Relaxed structures from a DFT study of interstitial H in amorphous InGaZnO4 of low density (4.75 g/cm³)

They can include metastable forms and reference structures, such as a clean host or a free molecule. Learned potentials proposed many of the starting structures, and made any amorphous part.

A periodic cell (Ga24HIn24O96Zn24, charge -1), relaxed in r2SCAN:
169
Lattice="13.9184 0 0 0 13.9184 0 0 0 13.9184" pbc="T T T"
O 4.189 0.54 0.012
O 6.35 2.225 0.055
O 1.512 6.23 0.263
O 8.714 9.728 0.254
In 0.114 4.446 0.421
O 9.705 12.393 0.419
Ga 10.384 10.625 0.541
O 12.269 11.554 0.529
O 5.94 11.809 0.55
O 13.302 8.718 0.638
O 0.589 0.248 0.687
In 0.347 10.562 0.793
In 6.097 0.119 0.9
O 8.986 2.697 0.909
O 11.42 0.681 0.983
O 6.59 5.164 1.114
O 10.344 7.167 1.282
O 12.839 2.934 1.353
In 7.075 10.358 1.399
Zn 7.277 3.376 1.517
Ga 13.165 1.138 1.558
O 4.524 7.71 1.665
In 10.785 2.836 1.847
In 0.563 7.378 1.796
O 13.352 5.667 1.915
O 2.466 12.369 1.901
Zn 9.736 13.783 1.862
O 1.905 9.108 2.129
O 7.217 8.5 2.241
O 7.806 0.305 2.255
Zn 11.579 6.025 2.29
O 10.546 10.074 2.351
In 6.266 6.671 2.492
Zn 12.047 11.482 2.51
In 9.235 8.075 2.757
Ga 3.585 8.768 2.805
O 13.908 11.136 2.766
O 5.326 13.275 2.899
O 7.902 11.455 3.006
Ga 3.891 12.173 3.021
O 10.702 4.469 3.085
O 10.684 12.609 3.211
O 13.436 0.618 3.286
O 4.567 10.403 3.294
O 7.262 3.209 3.43
O 10.348 1.427 3.456
In 0.855 12.942 3.492
Ga 7.055 12.993 3.494
O 8.197 6.23 3.596
Zn 0.789 9.639 3.75
O 13.852 7.96 3.759
Ga 9.58 11.058 3.757
O 10.867 7.011 3.991
In 8.415 1.685 4.123
O 5.413 5.649 4.085
Ga 9.79 5.506 4.255
O 9.111 9.305 4.406
In 11.738 0.007 4.505
O 3.596 8.114 4.529
O 2.753 12.679 4.477
Zn 12.195 8.167 4.641
In 7.081 4.633 4.925
Ga 5.291 9.922 5
O 7.542 13.894 4.977
O 13.349 12.617 5.061
O 6.314 8.41 5.374
O 1.334 10.274 5.484
O 9.975 11.537 5.496
O 6.829 10.898 5.592
O 9.127 4.771 5.772
In 5.015 6.765 5.774
Ga 7.907 9.293 5.763
O 12.144 9.551 5.915
Ga 2.663 11.572 5.91
O 7.65 2.458 6.082
Zn 13.416 11.059 6.149
O 4.012 10.359 6.216
O 10.776 0.445 6.269
In 2.549 8.683 6.296
Ga 10.619 10.223 6.628
O 6.387 5.485 6.725
In 6.83 0.688 6.849
Zn 9.717 12.869 6.882
O 5.328 13.018 6.953
O 3.712 7.273 7.248
O 9.104 9.253 7.159
Ga 6.7 11.789 7.21
In 8.878 3.533 7.375
O 2.319 12.158 7.591
O 7.995 13.039 7.65
Zn 11.294 1.102 7.935
O 13.649 11.236 8.025
O 10.612 11.422 8.12
Zn 3.863 13.126 8.082
O 1.919 9.098 8.234
O 10.283 2.582 8.435
O 6.954 10.503 8.497
O 6.041 1.331 8.63
Zn 6.477 5.466 8.612
Ga 1.391 10.814 8.61
Zn 8.92 10.355 8.81
Zn 3.558 8.238 8.998
Zn 12.321 12.181 9.032
O 7.766 3.821 9.109
O 12.293 0.243 9.251
O 5.11 4.236 9.354
Ga 6.258 2.858 9.607
O 3.596 0.023 9.751
O 4.241 9.862 9.891
O 7.183 6.592 10.048
Ga 5.914 10.534 10.006
Zn 5.625 0.123 10.095
O 4.407 6.98 10.189
O 0.568 2.111 10.27
Zn 9.852 2.997 10.276
Zn 2.345 1.333 10.373
O 1.772 11.111 10.385
O 9.97 5.027 10.527
O 9.583 9.919 10.523
Ga 12.752 1.44 10.569
O 5.985 12.27 10.614
O 12.597 11.245 10.739
In 3.939 5.007 10.828
O 11.787 2.955 10.904
O 1.967 5.62 10.912
Zn 2.823 12.619 10.949
Ga 5.903 7.554 11.028
Ga 8.435 5.788 11.113
O 5.938 1.841 11.213
O 3.116 2.921 11.19
O 6.603 9.248 11.21
Ga 10.928 10.905 11.279
In 1.098 3.788 11.384
Zn 3.235 10.028 11.583
Zn 0.29 10.645 11.561
In 11.694 4.928 11.691
O 8.939 2.147 11.785
O 13.916 8.672 11.807
O 10.348 12.598 11.751
O 2.023 0.199 12.087
O 12.945 0.56 12.209
In 8.495 9.238 12.164
O 7.593 4.614 12.294
O 13.639 5.095 12.318
In 1.294 7.077 12.266
H 7.728 11.201 12.253
O 8.765 7.164 12.398
O 3.843 11.759 12.405
Ga 7.356 1.619 12.457
O 11.593 7 12.459
Zn 5.807 12.08 12.549
O 2.891 8.435 12.563
Zn 8.629 12.498 12.683
In 4.405 2.331 12.82
O 4.637 4.428 12.758
O 5.708 7.022 12.807
O 11.03 9.777 12.842
Ga 12.447 8.521 12.908
O 7.174 13.765 12.927
Ga 0.643 1.064 12.962
Zn 9.124 3.571 13.127
O 1.21 11.411 13.145
O 1.077 2.844 13.29
Ga 6.186 5.284 13.275
In 11.608 13.245 13.304
O 10.562 4.775 13.497
Ga 10.126 6.596 13.521
Zn 4.118 7.692 13.747
In 2.661 12.915 13.809

A periodic cell (Ga24HIn24O96Zn24, charge -1), relaxed in HSE06:
169
Lattice="13.9184 0 0 0 13.9184 0 0 0 13.9184" pbc="T T T"
O 6.363 2.22 0.044
O 8.732 9.758 0.209
O 1.481 6.233 0.257
In 0.082 4.453 0.42
O 9.709 12.403 0.428
Ga 10.399 10.639 0.534
O 12.263 11.58 0.544
O 5.978 11.798 0.539
O 13.319 8.731 0.633
O 0.569 0.27 0.709
In 0.317 10.584 0.779
In 6.098 0.111 0.875
O 8.999 2.752 0.949
O 11.418 0.688 1.011
O 6.568 5.169 1.114
O 10.336 7.141 1.296
O 12.814 2.95 1.386
In 7.124 10.362 1.382
Zn 7.265 3.387 1.535
Ga 13.158 1.162 1.583
O 4.545 7.737 1.674
In 0.557 7.381 1.79
In 10.776 2.833 1.909
O 13.346 5.679 1.905
O 2.465 12.391 1.888
Zn 9.735 13.775 1.883
O 1.909 9.085 2.133
O 7.79 0.306 2.237
O 7.253 8.487 2.182
Zn 11.576 6.01 2.324
O 10.531 10.088 2.346
In 6.273 6.685 2.474
Zn 12.04 11.478 2.527
O 13.915 11.142 2.749
In 9.241 8.053 2.767
Ga 3.578 8.755 2.823
O 5.31 13.264 2.865
O 7.889 11.46 3.008
Ga 3.875 12.172 3.015
O 10.718 4.459 3.148
O 10.681 12.608 3.24
O 13.437 0.627 3.306
O 4.536 10.403 3.322
O 10.317 1.424 3.49
O 7.243 3.216 3.456
In 0.844 12.946 3.485
Ga 7.033 13.001 3.467
O 8.203 6.222 3.596
Zn 0.788 9.632 3.727
O 13.852 7.951 3.751
Ga 9.564 11.051 3.758
O 10.86 7.009 4.019
In 8.382 1.683 4.127
O 5.421 5.681 4.066
Ga 9.789 5.51 4.286
O 9.076 9.297 4.387
In 11.746 0.007 4.512
O 3.549 8.076 4.53
O 2.73 12.669 4.466
Zn 12.222 8.127 4.677
In 7.072 4.665 4.916
Ga 5.292 9.944 5.014
O 13.34 12.593 5.032
O 7.476 13.911 4.951
O 6.291 8.418 5.367
O 1.326 10.253 5.474
O 9.948 11.5 5.501
O 6.827 10.888 5.617
O 9.095 4.799 5.798
In 4.99 6.772 5.753
Ga 7.897 9.282 5.761
O 12.136 9.531 5.93
Ga 2.639 11.554 5.892
O 7.685 2.427 6.093
Zn 13.411 11.045 6.147
O 3.988 10.348 6.202
O 10.844 0.401 6.296
In 2.539 8.674 6.292
Ga 10.607 10.194 6.627
O 6.345 5.486 6.704
In 6.824 0.686 6.845
Zn 9.748 12.845 6.891
O 5.34 13.014 6.981
O 3.697 7.264 7.231
O 9.098 9.216 7.151
Ga 6.722 11.801 7.221
In 8.879 3.53 7.37
O 2.313 12.152 7.567
O 8.011 13.061 7.621
Zn 11.334 1.148 7.932
O 13.661 11.251 8.016
O 10.613 11.392 8.113
Zn 3.834 13.148 8.058
O 1.918 9.098 8.221
O 10.294 2.61 8.42
O 6.981 10.522 8.508
O 6.018 1.327 8.612
Zn 6.462 5.45 8.599
Ga 1.395 10.811 8.598
Zn 8.942 10.316 8.816
Zn 3.563 8.217 8.984
Zn 12.333 12.186 9.03
O 7.741 3.807 9.072
O 12.306 0.259 9.257
O 5.089 4.223 9.35
Ga 6.241 2.849 9.583
O 3.572 0.024 9.742
O 4.264 9.83 9.889
O 7.185 6.575 10.044
Ga 5.923 10.527 10
Zn 5.602 0.123 10.084
O 4.411 6.957 10.189
O 0.568 2.128 10.288
Zn 9.867 3.004 10.273
Zn 2.342 1.345 10.39
O 1.785 11.103 10.371
O 9.975 5.04 10.513
O 9.604 9.919 10.541
Ga 12.756 1.447 10.583
O 5.957 12.263 10.6
O 12.603 11.227 10.72
In 3.935 4.993 10.826
O 11.789 2.962 10.898
O 1.973 5.608 10.946
Ga 5.908 7.541 11.014
Zn 2.808 12.625 10.955
Ga 8.448 5.8 11.116
O 5.942 1.843 11.198
O 3.112 2.919 11.228
O 6.616 9.232 11.191
Ga 10.949 10.903 11.297
In 1.097 3.788 11.412
Zn 0.301 10.639 11.545
Zn 3.25 10.029 11.571
In 11.691 4.936 11.675
O 8.937 2.162 11.79
O 0.027 8.659 11.813
O 10.378 12.594 11.778
O 2.003 0.195 12.105
In 8.493 9.234 12.145
O 12.935 0.577 12.229
H 7.726 11.207 12.221
O 7.618 4.637 12.308
O 13.62 5.069 12.318
In 1.33 7.087 12.275
Ga 7.356 1.619 12.44
O 8.793 7.177 12.388
O 3.836 11.764 12.408
O 11.608 7.008 12.46
Zn 5.807 12.073 12.539
O 2.92 8.436 12.563
O 4.664 4.425 12.738
Zn 8.641 12.506 12.684
In 4.43 2.338 12.822
O 5.727 7.024 12.797
Ga 12.472 8.517 12.903
O 11.08 9.791 12.854
O 7.175 13.768 12.91
Ga 0.635 1.069 12.984
Zn 9.137 3.573 13.144
O 1.2 11.418 13.149
O 1.049 2.85 13.311
Ga 6.199 5.289 13.27
In 11.606 13.269 13.33
O 10.57 4.792 13.466
Ga 10.145 6.605 13.52
Zn 4.162 7.719 13.75
In 2.666 12.915 13.804
O 4.199 0.545 13.912

A periodic cell (Ga24HIn24O96Zn24, charge -1), relaxed in r2SCAN:
169
Lattice="13.9184 0 0 0 13.9184 0 0 0 13.9184" pbc="T T T"
O 4.15 0.513 -0.001
O 6.384 2.17 0.064
O 1.559 6.214 0.291
In 0.168 4.445 0.427
Ga 10.336 10.764 0.426
O 12.235 11.52 0.441
O 9.804 12.588 0.483
O 0.629 0.255 0.603
O 5.829 11.796 0.565
O 13.268 8.688 0.67
In 0.312 10.532 0.788
In 6.041 0.101 0.902
O 11.537 0.756 0.889
O 9.065 2.601 0.888
O 6.661 5.035 1.219
O 10.42 7.184 1.291
O 12.959 2.957 1.44
In 7.076 10.428 1.396
Ga 13.24 1.14 1.551
Zn 7.416 3.22 1.671
O 4.6 7.662 1.703
In 10.871 2.899 1.788
In 0.582 7.368 1.813
Zn 9.741 0.062 1.876
O 13.374 5.67 1.908
O 7.402 8.483 1.928
O 2.428 12.344 1.923
O 7.755 0.283 2.117
O 1.913 9.078 2.143
O 10.345 10.119 2.185
Zn 11.631 6.048 2.364
Zn 11.979 11.464 2.423
In 6.397 6.663 2.507
In 9.332 8.126 2.779
Ga 3.609 8.748 2.772
O 13.836 11.091 2.764
O 5.287 13.311 2.92
O 7.836 11.52 3.035
Ga 3.889 12.164 3.016
O 10.71 4.49 3.083
O 4.566 10.385 3.234
O 10.695 12.602 3.203
O 13.471 0.545 3.257
O 10.438 1.408 3.301
In 0.847 12.87 3.532
Ga 7.058 13.144 3.47
O 7.62 3.098 3.588
O 8.262 6.345 3.585
O 13.884 7.933 3.797
Zn 0.789 9.631 3.764
Ga 9.524 11.178 3.781
O 10.9 7.017 4.039
O 5.526 5.588 4.11
Ga 9.778 5.511 4.256
O 9.148 9.403 4.391
In 11.75 0.001 4.509
O 3.705 8.169 4.536
O 2.751 12.623 4.492
In 8.856 1.706 4.608
Zn 12.24 8.155 4.702
Ga 5.225 9.794 4.934
O 7.574 0.062 4.976
In 7.093 4.478 5.013
O 13.342 12.622 5.115
O 6.375 8.33 5.222
O 1.354 10.242 5.503
O 6.727 10.817 5.542
O 9.936 11.669 5.547
Ga 7.891 9.305 5.707
O 9.151 4.712 5.763
In 5.11 6.718 5.79
O 12.098 9.599 5.885
Ga 2.7 11.542 5.943
O 10.492 0.736 5.991
O 4.045 10.32 6.239
Zn 13.414 11.046 6.181
O 7.689 2.437 6.314
In 2.588 8.655 6.314
Ga 10.57 10.279 6.606
O 6.439 5.431 6.792
In 6.822 0.575 6.887
O 5.193 12.99 6.88
Zn 9.652 12.938 7.047
O 9.053 9.287 7.121
O 3.794 7.266 7.245
Ga 6.46 11.639 7.164
In 8.922 3.628 7.508
O 2.311 12.098 7.624
O 7.801 12.792 7.614
Zn 10.895 1.022 7.991
O 13.625 11.174 8.06
Zn 3.813 13.155 8.101
O 10.598 11.365 8.155
O 1.944 9.039 8.252
H 9.672 0.043 8.463
O 10.486 2.823 8.453
O 6.794 10.373 8.482
Ga 1.372 10.749 8.621
O 6.056 1.228 8.682
Zn 6.45 5.433 8.694
Zn 8.802 10.427 8.74
Zn 3.59 8.192 9.031
Zn 12.302 12.223 9.006
O 12.348 0.284 9.078
O 7.766 3.801 9.229
O 5.109 4.166 9.391
Ga 6.262 2.78 9.628
O 3.634 13.878 9.807
O 4.219 9.791 10.003
Zn 5.679 0.003 10.148
O 7.213 6.561 10.126
Ga 5.898 10.446 10.073
O 0.626 2.116 10.214
O 4.471 6.925 10.202
Zn 9.932 2.93 10.308
Zn 2.403 1.331 10.371
Ga 12.802 1.427 10.421
O 1.717 11.041 10.404
O 9.434 9.974 10.493
O 9.982 4.965 10.614
O 12.518 11.249 10.735
O 6.092 12.155 10.735
In 3.973 4.97 10.887
O 2.007 5.619 10.923
Zn 2.702 12.59 10.949
O 11.866 2.921 10.955
Ga 5.922 7.507 11.118
O 5.946 1.772 11.238
O 3.136 2.912 11.214
Ga 8.416 5.667 11.168
Ga 10.845 10.88 11.224
In 1.103 3.793 11.344
O 6.626 9.21 11.319
Zn 0.202 10.63 11.56
In 11.737 4.886 11.717
Zn 3.163 9.999 11.655
O 8.967 2.056 11.783
O 10.241 12.513 11.809
O 13.872 8.654 11.855
O 1.996 0.196 12.046
O 12.955 0.493 12.062
In 8.582 9.04 12.122
O 13.684 5.141 12.32
In 1.272 7.05 12.285
O 7.598 4.509 12.36
O 3.717 11.759 12.423
Ga 7.373 1.553 12.468
O 8.756 7.029 12.517
O 11.566 6.952 12.47
O 2.887 8.381 12.62
Zn 5.614 12.101 12.604
In 4.425 2.292 12.83
O 4.647 4.379 12.827
O 10.903 9.687 12.816
Ga 0.593 1.069 12.87
O 5.72 6.913 12.873
Ga 12.395 8.483 12.95
Zn 8.615 12.54 12.867
O 7.112 13.668 12.884
Zn 9.161 3.483 13.125
O 1.141 11.401 13.139
O 1.028 2.836 13.23
In 11.61 13.296 13.245
Ga 6.215 5.174 13.387
O 10.634 4.666 13.561
Ga 10.17 6.474 13.594
O 8.469 10.454 13.654
Zn 4.12 7.599 13.787
In 2.547 12.951 13.835

A periodic cell (Ga24HIn24O96Zn24, charge -1), relaxed in HSE06:
169
Lattice="13.9184 0 0 0 13.9184 0 0 0 13.9184" pbc="T T T"
O 6.394 2.161 0.041
O 1.519 6.212 0.289
In 0.13 4.452 0.421
Ga 10.354 10.764 0.426
O 12.237 11.539 0.459
O 5.876 11.788 0.548
O 9.81 12.58 0.49
O 0.624 0.28 0.617
O 13.287 8.701 0.665
In 0.292 10.55 0.786
In 6.047 0.095 0.875
O 11.538 0.747 0.911
O 9.078 2.662 0.918
O 6.644 5.05 1.212
O 10.415 7.159 1.303
In 7.119 10.435 1.387
O 12.932 2.964 1.456
Ga 13.236 1.154 1.567
Zn 7.418 3.254 1.688
O 4.619 7.683 1.716
In 10.863 2.895 1.847
In 0.569 7.364 1.81
Zn 9.744 0.04 1.891
O 13.357 5.676 1.899
O 7.411 8.492 1.917
O 2.425 12.367 1.918
O 7.745 0.275 2.093
O 1.916 9.049 2.151
O 10.341 10.122 2.185
Zn 11.62 6.029 2.401
Zn 11.973 11.455 2.44
In 6.403 6.669 2.5
In 9.33 8.119 2.771
Ga 3.604 8.731 2.795
O 13.845 11.097 2.759
O 5.273 13.299 2.89
O 7.828 11.528 3.038
Ga 3.871 12.166 3.017
O 10.71 4.475 3.146
O 10.692 12.592 3.232
O 13.468 0.551 3.271
O 10.415 1.397 3.318
O 4.528 10.385 3.271
Ga 7.038 13.152 3.446
In 0.834 12.876 3.537
O 7.615 3.111 3.612
O 8.264 6.355 3.561
Zn 0.784 9.615 3.747
O 13.876 7.918 3.79
Ga 9.508 11.17 3.79
O 5.535 5.601 4.097
O 10.884 7.014 4.06
Ga 9.756 5.521 4.279
O 9.114 9.394 4.372
In 11.751 0 4.514
O 3.662 8.125 4.542
O 2.726 12.616 4.488
In 8.834 1.695 4.608
Zn 12.252 8.116 4.731
O 7.517 0.093 4.947
In 7.067 4.479 5.027
Ga 5.228 9.819 4.954
O 13.329 12.613 5.104
O 6.345 8.339 5.237
O 1.341 10.219 5.494
O 6.731 10.809 5.573
O 9.911 11.632 5.559
Ga 7.882 9.287 5.707
O 9.102 4.769 5.796
In 5.077 6.719 5.767
O 12.091 9.58 5.889
Ga 2.672 11.52 5.927
O 10.501 0.724 5.985
O 4.016 10.306 6.227
Zn 13.406 11.033 6.179
O 7.702 2.434 6.309
In 2.576 8.643 6.311
Ga 10.562 10.247 6.605
O 6.375 5.421 6.776
In 6.787 0.6 6.863
O 5.199 12.986 6.899
O 9.056 9.235 7.109
Zn 9.665 12.916 7.065
O 3.772 7.25 7.229
Ga 6.501 11.673 7.176
In 8.923 3.628 7.498
O 2.295 12.09 7.601
O 7.804 12.868 7.588
Zn 10.943 1.021 7.973
O 13.632 11.176 8.054
Zn 3.774 13.173 8.07
O 1.942 9.036 8.241
O 10.599 11.316 8.154
O 10.462 2.805 8.437
O 6.839 10.414 8.493
H 9.779 13.891 8.503
O 6.011 1.243 8.649
Ga 1.372 10.742 8.614
Zn 6.434 5.425 8.684
Zn 8.843 10.351 8.753
Zn 3.594 8.171 9.017
Zn 12.311 12.219 9.01
O 12.396 0.291 9.081
O 7.739 3.798 9.185
O 5.088 4.162 9.391
Ga 6.244 2.78 9.601
O 3.605 13.878 9.79
O 4.249 9.761 9.996
Zn 5.65 0.012 10.122
O 7.219 6.558 10.116
Ga 5.911 10.449 10.062
O 0.629 2.14 10.233
O 4.478 6.907 10.205
Zn 9.942 2.939 10.302
Zn 2.403 1.344 10.387
Ga 12.811 1.438 10.428
O 1.735 11.034 10.392
O 9.466 9.956 10.519
O 9.989 4.984 10.587
O 12.53 11.232 10.729
O 6.055 12.159 10.721
O 11.866 2.933 10.932
In 3.972 4.963 10.888
O 2.015 5.611 10.954
Zn 2.694 12.597 10.958
Ga 5.93 7.505 11.101
O 5.952 1.773 11.215
Ga 8.435 5.69 11.163
Ga 10.87 10.87 11.249
O 3.136 2.912 11.251
O 6.644 9.206 11.298
In 1.106 3.797 11.369
Zn 3.183 9.996 11.638
Zn 0.222 10.626 11.552
In 11.736 4.896 11.691
O 8.964 2.074 11.786
O 10.275 12.504 11.833
O 13.905 8.644 11.863
O 1.978 0.195 12.059
O 12.943 0.519 12.083
In 8.578 9.043 12.12
O 13.668 5.124 12.313
In 1.304 7.056 12.298
Ga 7.373 1.548 12.443
O 7.625 4.543 12.364
O 3.704 11.76 12.433
O 11.586 6.963 12.465
O 8.79 7.051 12.503
O 2.915 8.38 12.622
Zn 5.6 12.103 12.596
In 4.455 2.301 12.831
O 4.678 4.382 12.807
O 10.945 9.696 12.831
Ga 0.587 1.08 12.884
O 5.745 6.928 12.862
Ga 12.423 8.482 12.944
Zn 8.635 12.546 12.869
O 7.125 13.667 12.863
Zn 9.172 3.492 13.134
O 1.002 2.848 13.246
O 1.127 11.415 13.152
In 11.618 13.306 13.266
Ga 6.232 5.189 13.375
O 10.642 4.688 13.519
Ga 10.196 6.487 13.586
O 8.496 10.443 13.647
Zn 4.17 7.635 13.791
In 2.542 12.961 13.835
O 4.164 0.514 13.895

A periodic cell (Ga24HIn24O96Zn24, charge -1), relaxed in r2SCAN:
169
Lattice="13.9184 0 0 0 13.9184 0 0 0 13.9184" pbc="T T T"
O 6.323 2.175 0.134
O 1.442 6.231 0.189
In 0.075 4.449 0.365
Ga 10.343 10.77 0.378
O 12.214 11.557 0.387
O 9.771 12.589 0.47
O 0.558 0.252 0.585
O 13.256 8.696 0.598
O 5.788 11.823 0.606
In 0.305 10.526 0.728
In 6.026 0.135 1.003
O 11.455 0.758 0.962
O 8.98 2.718 1.039
O 6.53 5.122 1.166
O 10.524 7.173 1.229
In 7.045 10.408 1.323
O 12.891 2.951 1.409
Ga 13.198 1.148 1.553
Zn 7.253 3.368 1.622
O 4.603 7.732 1.679
In 0.544 7.371 1.76
O 7.409 8.479 1.81
In 10.827 2.861 1.888
O 13.391 5.638 1.924
O 2.425 12.382 1.902
Zn 9.743 13.906 1.93
O 1.895 9.084 2.097
O 10.368 10.107 2.128
O 7.768 0.315 2.318
Zn 11.643 6.004 2.39
Zn 11.999 11.505 2.368
In 6.374 6.7 2.511
In 9.343 8.095 2.657
O 13.842 11.106 2.694
Ga 3.58 8.76 2.773
O 7.852 11.471 2.965
Ga 3.87 12.169 3.003
O 5.297 13.293 2.967
O 10.7 4.476 3.137
O 4.544 10.402 3.248
O 10.699 12.589 3.186
O 13.433 0.557 3.26
O 8.287 6.375 3.405
O 10.356 1.392 3.455
O 7.233 3.157 3.527
In 0.838 12.884 3.489
Ga 7.035 13 3.564
O 13.855 7.955 3.737
Zn 0.771 9.643 3.714
Ga 9.546 11.084 3.686
O 10.89 7.012 4.003
O 5.548 5.643 4.126
In 8.447 1.665 4.21
Ga 9.712 5.544 4.238
O 9.107 9.328 4.299
O 3.637 8.149 4.515
O 2.737 12.655 4.468
In 11.745 13.884 4.539
Zn 12.229 8.125 4.681
Ga 5.242 9.873 4.948
In 7.013 4.428 5.146
O 13.354 12.569 5.056
O 7.598 13.851 5.054
O 6.341 8.386 5.223
O 9.983 11.518 5.438
O 1.338 10.259 5.457
O 6.778 10.875 5.529
O 9.029 4.843 5.75
Ga 7.906 9.306 5.658
In 5.065 6.759 5.782
O 12.144 9.514 5.937
Ga 2.663 11.567 5.911
O 7.783 2.438 6.179
O 4.021 10.361 6.209
Zn 13.413 11.019 6.151
O 10.749 0.421 6.275
In 2.559 8.681 6.283
Ga 10.601 10.208 6.59
O 6.297 5.434 6.817
Zn 9.712 12.842 6.845
O 5.351 13.048 6.947
In 7.021 0.657 7.005
O 9.052 9.28 7.091
O 3.753 7.311 7.236
Ga 6.609 11.723 7.164
In 9.43 3.411 7.297
O 2.334 12.157 7.594
O 8.003 12.831 7.675
Zn 10.965 1.279 7.987
O 13.643 11.223 8.024
O 10.608 11.394 8.084
Zn 3.885 13.159 8.061
O 1.942 9.101 8.225
O 6.846 10.449 8.481
Ga 1.389 10.808 8.591
O 6.012 1.24 8.69
Zn 6.686 5.324 8.65
Zn 8.837 10.455 8.711
Zn 12.299 12.248 8.941
Zn 3.597 8.258 8.991
O 12.247 0.294 9.069
O 7.918 3.65 9.09
O 9.343 1.139 9.155
O 5.274 4.188 9.468
Ga 6.38 2.758 9.637
H 9.394 0.363 9.732
O 3.612 13.89 9.772
O 4.245 9.865 9.957
O 7.232 6.556 10.102
Ga 5.931 10.509 10.065
Zn 5.643 0.03 10.161
Zn 9.577 2.843 10.249
O 4.414 6.987 10.2
Zn 2.359 1.328 10.334
O 0.562 2.107 10.255
Ga 12.721 1.438 10.406
O 1.721 11.077 10.378
O 9.892 4.917 10.545
O 9.467 10.001 10.457
O 11.628 2.892 10.582
O 12.515 11.321 10.705
In 3.988 4.991 10.815
O 6.131 12.203 10.771
O 2.007 5.627 10.924
Zn 2.697 12.623 10.928
Ga 5.923 7.527 11.031
O 3.132 2.909 11.146
Ga 8.413 5.699 11.198
Ga 10.854 10.923 11.21
O 5.962 1.761 11.27
O 6.654 9.221 11.253
In 1.138 3.788 11.357
Zn 0.196 10.67 11.516
In 11.656 4.769 11.577
Zn 3.187 10.047 11.604
O 13.89 8.691 11.79
O 10.202 12.555 11.779
O 1.953 0.215 12.034
O 8.944 2.041 11.972
O 12.858 0.628 12.108
In 8.6 9.044 12.067
O 13.573 4.984 12.234
In 1.326 7.123 12.224
O 7.579 4.535 12.376
O 11.606 6.932 12.36
O 3.715 11.802 12.403
O 8.799 7.05 12.51
Ga 7.327 1.548 12.558
O 2.904 8.464 12.62
Zn 5.59 12.186 12.639
In 4.391 2.304 12.81
O 4.613 4.391 12.775
O 5.718 6.966 12.801
O 10.913 9.698 12.768
Ga 0.564 1.103 12.866
Ga 12.403 8.469 12.868
Zn 8.576 12.518 12.851
O 7.09 13.67 13.004
O 1.13 11.435 13.102
Zn 9.116 3.515 13.228
In 11.546 13.354 13.25
O 1.076 2.842 13.263
Ga 6.158 5.23 13.327
O 10.647 4.652 13.484
Ga 10.255 6.467 13.533
O 8.465 10.474 13.591
Zn 4.185 7.712 13.752
In 2.529 12.975 13.812
O 4.144 0.518 13.915
